Relaxed structures from a DFT study of these cases:
- MoO2Cl2 adsorbed on a full inhibitor layer of hexanethiol (bound by HexSH + OH* → C6H13S* + H2O; 4.5 per nm²) on amorphous Al2O3 with 7.2 OH per nm²
- the reaction [C6H13S]* + MoO2Cl2 → Cl* + [C6H13S]MoO2Cl at a full inhibitor layer of hexanethiol (bound by HexSH + OH* → C6H13S* + H2O; 4.5 per nm²) on amorphous Al2O3 with 7.2 OH per nm²
- the reaction O-H* + MoO2Cl2 → O-MoO2Cl* + HCl at a full inhibitor layer of hexanethiol (bound by HexSH + OH* → C6H13S* + H2O; 4.5 per nm²) on amorphous Al2O3 with 7.2 OH per nm²
- MoO2Cl2 adsorbed on a full inhibitor layer of hexanethiol (bound by HexSH + OH* → C6H13S* + H2O; 4.5 per nm²), less one molecule per cell, on amorphous Al2O3 with 7.2 OH per nm²
- the reaction [C6H13S]* + MoO2Cl2 → Cl* + [C6H13S]MoO2Cl at a full inhibitor layer of hexanethiol (bound by HexSH + OH* → C6H13S* + H2O; 4.5 per nm²), less one molecule per cell, on amorphous Al2O3 with 7.2 OH per nm²
- the reaction O-H* + MoO2Cl2 → O-MoO2Cl* + HCl at a full inhibitor layer of hexanethiol (bound by HexSH + OH* → C6H13S* + H2O; 4.5 per nm²), less one molecule per cell, on amorphous Al2O3 with 7.2 OH per nm²

They can include metastable forms and reference structures, such as a clean host or a free molecule. Learned potentials proposed many of the starting structures, and made any amorphous part.

A slab (Al36C24H62O57S4), relaxed in r2SCAN+rVV10 with the first 52 atoms held:
183
Lattice="10.3634 0 0 -0.0736 10.699 0 0 0 32.5" pbc="T T F"
H 0.559 4.656 6
H 9.607 0.713 6.199
H 5.632 10.403 6.731
O 0.467 5.129 6.829
O 9.748 10.666 6.761
H 9.216 6.821 7.071
O 5.081 10.394 7.52
H 5.85 3.325 7.611
H 1.074 0.032 7.696
O 8.667 6.339 7.703
O 9.895 2.857 7.856
O 7.309 9.059 7.923
O 7.394 1.112 8.008
O 5.21 2.731 8.013
O 2.407 3.369 8.13
Al 9.449 4.684 8.081
Al 1.776 5.05 8.104
O 2.843 6.349 8.106
Al 8.641 10.293 8.097
O 1.708 0.529 8.281
Al 1.059 2.227 8.485
Al 5.694 1.061 8.626
O 7.882 4.029 8.639
O 9.609 8.793 8.656
Al 8.473 2.212 8.85
Al 5.698 9.097 8.78
Al 8.071 7.672 8.858
O 3.776 9.044 9.201
Al 3.864 3.176 9.336
O 0.419 4.942 9.326
O 9.387 0.712 9.424
Al 3.141 7.388 9.432
O 4.031 1.361 9.509
O 6.329 7.542 9.528
Al 2.936 10.63 9.5
O 5.972 10.427 9.972
Al 6.879 4.149 10.114
O 0.801 2.328 10.245
O 5.134 4.168 10.174
Al 10.305 8.272 10.16
O 1.593 7.613 10.329
O 9.011 7.104 10.36
O 7.605 2.534 10.503
O 2.728 4.054 10.619
Al 0.226 0.58 10.739
O 4.096 6.629 10.674
Al 0.954 4.024 10.781
O 1.936 10.629 10.955
O 7.274 5.504 11.122
Al 5.875 6.843 11.183
O 9.971 9.604 11.252
Al 4.009 4.947 11.604
Al 5.904 10.113 11.649
Al 8.891 5.929 11.696
O 10.029 4.513 11.914
Al 1.961 7.225 12.048
Al 8.059 1.875 12.083
O 9.754 1.305 12.227
O 6.436 8.478 12.185
O 6.864 0.652 12.54
O 2.454 5.623 12.559
O 5.224 5.989 12.644
O 4.449 10.514 12.643
O 4.547 3.582 12.747
O 0.286 7.428 12.672
Al 2.585 10.394 12.689
Al 10.088 9.099 12.909
O 2.748 8.51 12.985
O 7.71 3.203 13.18
O 2.364 1.405 13.346
O 8.606 5.948 13.445
O 0.911 10.189 13.532
Al 0.449 1.188 13.709
Al 3.549 2.599 13.835
Al 6.063 3.502 13.758
Al 9.495 4.344 13.777
Al 7.047 8.516 13.932
Al 5.62 0.438 13.97
O 8.829 8.599 14.03
O 0.277 2.909 14.277
Al 2.189 5.297 14.295
Al 5.126 6.25 14.359
O 5.177 2.031 14.503
O 0.475 5.469 14.523
Al 9.797 6.939 14.456
H 1.197 3.249 14.597
O 2.63 3.712 14.781
Al 2.663 8.185 14.752
O 6.772 10.129 14.767
O 3.377 6.539 14.89
O 6.104 7.512 14.917
O 9.525 0.879 14.98
O 6.05 4.82 14.956
O 0.935 7.964 15.298
O 8.688 3.993 15.41
S 3.814 9.856 15.699
Al 8.145 10.673 15.744
Al 9.359 2.455 15.912
O 8.685 6.597 15.935
Al 7.53 5.186 15.961
H 0.602 8.544 16.007
H 2.75 1.206 16.276
H 1.588 10.533 16.424
O 7.796 1.559 16.496
C 2.674 0.18 16.643
H 8.562 7.285 16.617
H 7.174 1.935 17.129
H 1.5 4.621 17.068
S 8.973 9.289 17.279
H 4.896 5.638 17.42
S 0.37 2.567 17.642
H 10.213 4.942 17.624
C 0.75 4.357 17.817
H 5.111 0.375 17.969
S 7.014 4.615 18.05
C 2.976 0.13 18.13
H 4.218 1.881 18.172
C 5.437 5.516 18.362
H 6.256 7.508 18.411
C 4.271 0.835 18.507
H 2.928 9.785 18.464
H 2.141 0.618 18.642
H 9.149 0.571 18.653
H 2.354 6.43 18.685
C 8.783 10.236 18.842
H 4.833 4.858 18.994
C 5.653 6.854 19.055
H 7.726 10.211 19.117
C 1.275 4.633 19.217
H 4.675 7.341 19.163
H 0.718 6.712 19.261
H 2.161 4.013 19.402
C 1.617 6.105 19.433
H 0.314 9.586 19.576
H 6.641 1.256 19.838
H 0.519 4.325 19.948
C 9.641 9.617 19.929
C 4.545 0.788 20.004
H 9.331 8.577 20.084
H 5.634 2.639 20.176
H 7.304 6.272 20.293
H 4.589 10.441 20.316
C 5.775 1.582 20.427
C 6.308 6.711 20.423
H 3.667 1.168 20.544
H 3.142 8.249 20.45
H 6.861 8.783 20.534
H 0.805 1.087 20.633
H 9.549 1.727 20.556
C 2.149 6.376 20.835
H 1.469 8.411 20.928
H 3.084 5.821 20.985
H 5.731 5.987 21.011
C 2.385 7.851 21.136
C 10.209 1.104 21.166
C 6.427 8.02 21.193
C 9.575 10.385 21.248
H 5.425 8.381 21.456
H 1.438 5.974 21.568
H 8.538 10.427 21.6
C 6.082 1.434 21.911
H 10.127 9.808 21.998
H 6.238 0.384 22.174
H 6.98 1.988 22.195
H 8.318 7.705 22.174
H 0.238 2.83 22.377
C 0.045 1.764 22.529
H 5.252 1.804 22.52
C 7.28 7.917 22.458
C 2.812 8.099 22.577
H 2.128 1.221 22.775
H 3.697 7.509 22.828
H 3.051 9.15 22.752
H 6.878 5.854 23.023
H 7.297 8.89 22.957
H 9.477 1.7 23.103
C 1.19 1.163 23.337
H 2.017 7.815 23.273
C 6.8 6.858 23.443
H 1.017 0.112 23.579
H 5.756 7.021 23.722
H 1.335 1.694 24.279
H 7.393 6.877 24.359

A slab (Al36C18ClH49O57S3), relaxed in r2SCAN+rVV10 with the first 52 atoms held:
164
Lattice="10.3634 0 0 -0.0736 10.699 0 0 0 32.5" pbc="T T F"
H 0.559 4.656 6
H 9.607 0.713 6.199
H 5.632 10.403 6.731
O 0.467 5.129 6.829
O 9.748 10.666 6.761
H 9.216 6.821 7.071
O 5.081 10.394 7.52
H 5.85 3.325 7.611
H 1.074 0.032 7.696
O 8.667 6.339 7.703
O 9.895 2.857 7.856
O 7.309 9.059 7.923
O 7.394 1.112 8.008
O 5.21 2.731 8.013
O 2.407 3.369 8.13
Al 9.449 4.684 8.081
Al 1.776 5.05 8.104
O 2.843 6.349 8.106
Al 8.641 10.293 8.097
O 1.708 0.529 8.281
Al 1.059 2.227 8.485
Al 5.694 1.061 8.626
O 7.882 4.029 8.639
O 9.609 8.793 8.656
Al 8.473 2.212 8.85
Al 5.698 9.097 8.78
Al 8.071 7.672 8.858
O 3.776 9.044 9.201
Al 3.864 3.176 9.336
O 0.419 4.942 9.326
O 9.387 0.712 9.424
Al 3.141 7.388 9.432
O 4.031 1.361 9.509
O 6.329 7.542 9.528
Al 2.936 10.63 9.5
O 5.972 10.427 9.972
Al 6.879 4.149 10.114
O 0.801 2.328 10.245
O 5.134 4.168 10.174
Al 10.305 8.272 10.16
O 1.593 7.613 10.329
O 9.011 7.104 10.36
O 7.605 2.534 10.503
O 2.728 4.054 10.619
Al 0.226 0.58 10.739
O 4.096 6.629 10.674
Al 0.954 4.024 10.781
O 1.936 10.629 10.955
O 7.274 5.504 11.122
Al 5.875 6.843 11.183
O 9.971 9.604 11.252
Al 4.009 4.947 11.604
Al 5.896 10.092 11.642
Al 8.895 5.93 11.701
O 10.024 4.506 11.912
Al 8.087 1.886 12.072
Al 1.954 7.236 12.052
O 9.767 1.312 12.221
O 6.424 8.472 12.187
O 6.905 0.634 12.501
O 2.452 5.635 12.55
O 4.545 3.566 12.733
O 5.22 5.983 12.652
O 0.274 7.425 12.662
Al 2.571 10.4 12.693
O 4.467 10.518 12.693
Al 10.069 9.094 12.911
O 2.739 8.525 13.004
O 7.712 3.195 13.18
O 2.364 1.394 13.352
O 8.6 5.937 13.448
O 0.891 10.188 13.532
Al 0.433 1.181 13.724
Al 6.061 3.52 13.737
Al 3.551 2.586 13.837
Al 9.482 4.335 13.789
Al 5.724 0.506 13.894
Al 7.023 8.524 13.945
O 8.802 8.593 14.024
O 0.27 2.904 14.282
Al 2.185 5.297 14.281
Al 5.12 6.245 14.377
O 5.194 2.032 14.494
O 0.471 5.463 14.516
Al 9.781 6.929 14.468
H 1.198 3.241 14.585
O 2.627 3.713 14.751
Al 2.62 8.167 14.763
O 6.729 10.146 14.795
O 9.454 0.891 14.943
O 6.047 4.805 14.945
O 3.361 6.543 14.89
O 6.11 7.5 14.923
O 0.891 7.951 15.282
O 8.678 3.988 15.435
Cl 3.486 9.822 15.799
Al 8.121 10.684 15.777
Al 9.372 2.45 15.922
Al 7.508 5.196 15.977
O 8.693 6.573 15.958
H 0.559 8.582 15.951
O 7.825 1.561 16.572
H 8.537 7.307 16.586
H 1.252 4.519 16.666
H 7.214 1.919 17.223
S 8.973 9.246 17.235
S 0.534 2.378 17.529
C 1.163 4.105 17.666
H 3.213 3.484 17.865
S 6.576 4.875 17.956
H 0.427 4.705 18.207
H 2.902 5.142 18.348
H 1.293 9.226 18.279
C 2.498 4.122 18.396
H 9.328 0.442 18.697
H 3.595 0.52 18.741
H 8.391 6.28 18.741
H 3.741 8.724 18.754
C 9.035 10.087 18.87
H 1.387 0.062 19.115
H 9.15 3.889 19.093
H 5.226 0.058 19.229
C 7.759 5.523 19.21
C 1.163 9.687 19.266
H 8.045 9.996 19.319
C 4.171 0.009 19.516
C 3.646 9.264 19.704
C 10.102 9.459 19.755
H 1.941 2.683 19.891
C 2.376 3.689 19.85
C 8.606 4.443 19.864
H 9.905 8.386 19.868
H 7.144 6.033 19.956
H 4.408 3.037 20.113
H 7.003 3.044 20.077
C 2.213 9.129 20.218
H 4.055 0.577 20.444
H 9.222 1.861 20.389
H 1.658 4.348 20.357
H 2 8.069 20.407
H 4.319 8.764 20.407
H 9.358 4.94 20.49
C 3.689 3.692 20.619
H 4.134 4.695 20.598
C 7.811 3.447 20.697
H 9.988 9.901 20.753
C 8.664 2.298 21.227
H 2.127 9.636 21.188
H 7.324 3.967 21.531
H 8.013 1.504 21.614
H 0.725 1.116 21.939
H 10.312 3.484 21.957
H 3.031 2.249 22.063
C 3.503 3.238 22.062
C 9.653 2.689 22.319
H 5.506 2.484 22.398
H 2.793 3.909 22.559
C 0.137 1.508 22.774
C 4.8 3.181 22.855
H 5.283 4.161 22.888
H 9.871 0.696 23.148
H 9.103 3.106 23.171
H 0.833 1.786 23.566
H 4.632 2.859 23.884
